Relaxed structures: Sr2AlNbO6

A uniaxial stress strained Sr2AlNbO6 along [111]. Positive strain is tensile. The atoms and the rest of the lattice relaxed, so that the only stress is the imposed one.

Sr2AlNbO6 (Fm-3m), +1.2% uniaxial strain along [111], relaxed in HSE06:
{"group": "R-3m", "cell": {"a": 5.48, "c": 13.62}, "sites": [["Al", "3a", 0, 0, 0], ["Nb", "3b", 0, 0, 0.5], ["O", "18h", 0.0048, 0.5024, 0.7489], ["Sr", "6c", 0, 0, 0.2506]]}

Sr2AlNbO6 (Fm-3m), +1.2% uniaxial strain along [111], relaxed in PBEsol:
{"group": "R-3m", "cell": {"a": 5.476, "c": 13.611}, "sites": [["Al", "3a", 0, 0, 0], ["Nb", "3b", 0, 0, 0.5], ["O", "18h", 0.0058, 0.5029, 0.7486], ["Sr", "6c", 0, 0, 0.2506]]}

Sr2AlNbO6 (Fm-3m), +1.2% uniaxial strain along [111], relaxed in r2SCAN:
{"group": "R-3m", "cell": {"a": 5.492, "c": 13.65}, "sites": [["Al", "3a", 0, 0, 0], ["Nb", "3b", 0, 0, 0.5], ["O", "18h", 0.0058, 0.5029, 0.7486], ["Sr", "6c", 0, 0, 0.2506]]}

Sr2AlNbO6 (Fm-3m), +2.4% uniaxial strain along [111], relaxed in HSE06:
{"group": "R-3m", "cell": {"a": 5.467, "c": 13.781}, "sites": [["Al", "3a", 0, 0, 0], ["Nb", "3b", 0, 0, 0.5], ["O", "18h", 0.0046, 0.5023, 0.7489], ["Sr", "6c", 0, 0, 0.2512]]}

Sr2AlNbO6 (Fm-3m), +2.4% uniaxial strain along [111], relaxed in PBEsol:
{"group": "R-3m", "cell": {"a": 5.462, "c": 13.772}, "sites": [["Al", "3a", 0, 0, 0], ["Nb", "3b", 0, 0, 0.5], ["O", "18h", 0.0056, 0.5028, 0.7487], ["Sr", "6c", 0, 0, 0.2512]]}

Sr2AlNbO6 (Fm-3m), +2.4% uniaxial strain along [111], relaxed in r2SCAN:
{"group": "R-3m", "cell": {"a": 5.479, "c": 13.812}, "sites": [["Al", "3a", 0, 0, 0], ["Nb", "3b", 0, 0, 0.5], ["O", "18h", 0.0056, 0.5028, 0.7486], ["Sr", "6c", 0, 0, 0.2512]]}

Sr2AlNbO6 (Fm-3m), +3.6% uniaxial strain along [111], relaxed in HSE06:
{"group": "R-3m", "cell": {"a": 5.454, "c": 13.943}, "sites": [["Al", "3a", 0, 0, 0], ["Nb", "3b", 0, 0, 0.5], ["O", "18h", 0.0044, 0.5022, 0.749], ["Sr", "6c", 0, 0, 0.2519]]}

Sr2AlNbO6 (Fm-3m), +3.6% uniaxial strain along [111], relaxed in PBEsol:
{"group": "R-3m", "cell": {"a": 5.448, "c": 13.934}, "sites": [["Al", "3a", 0, 0, 0], ["Nb", "3b", 0, 0, 0.5], ["O", "18h", 0.0054, 0.5027, 0.7487], ["Sr", "6c", 0, 0, 0.2519]]}

Sr2AlNbO6 (Fm-3m), +3.6% uniaxial strain along [111], relaxed in r2SCAN:
{"group": "R-3m", "cell": {"a": 5.466, "c": 13.974}, "sites": [["Al", "3a", 0, 0, 0], ["Nb", "3b", 0, 0, 0.5], ["O", "18h", 0.0054, 0.5027, 0.7487], ["Sr", "6c", 0, 0, 0.2519]]}

Sr2AlNbO6 (Fm-3m), +3.6% uniaxial strain along [111], other dimensions held, relaxed in HSE06:
{"group": "R-3m", "cell": {"a": 5.494, "c": 13.943}, "sites": [["Al", "3a", 0, 0, 0], ["Nb", "3b", 0, 0, 0.5], ["O", "18h", 0.0039, 0.5019, 0.7492], ["Sr", "6c", 0, 0, 0.2515]]}

Sr2AlNbO6 (Fm-3m), +3.6% uniaxial strain along [111], other dimensions held, relaxed in PBEsol:
{"group": "R-3m", "cell": {"a": 5.491, "c": 13.934}, "sites": [["Al", "3a", 0, 0, 0], ["Nb", "3b", 0, 0, 0.5], ["O", "18h", 0.0049, 0.5025, 0.7489], ["Sr", "6c", 0, 0, 0.2516]]}

Sr2AlNbO6 (Fm-3m), +3.6% uniaxial strain along [111], other dimensions held, relaxed in r2SCAN:
{"group": "R-3m", "cell": {"a": 5.507, "c": 13.974}, "sites": [["Al", "3a", 0, 0, 0], ["Nb", "3b", 0, 0, 0.5], ["O", "18h", 0.005, 0.5025, 0.7488], ["Sr", "6c", 0, 0, 0.2515]]}
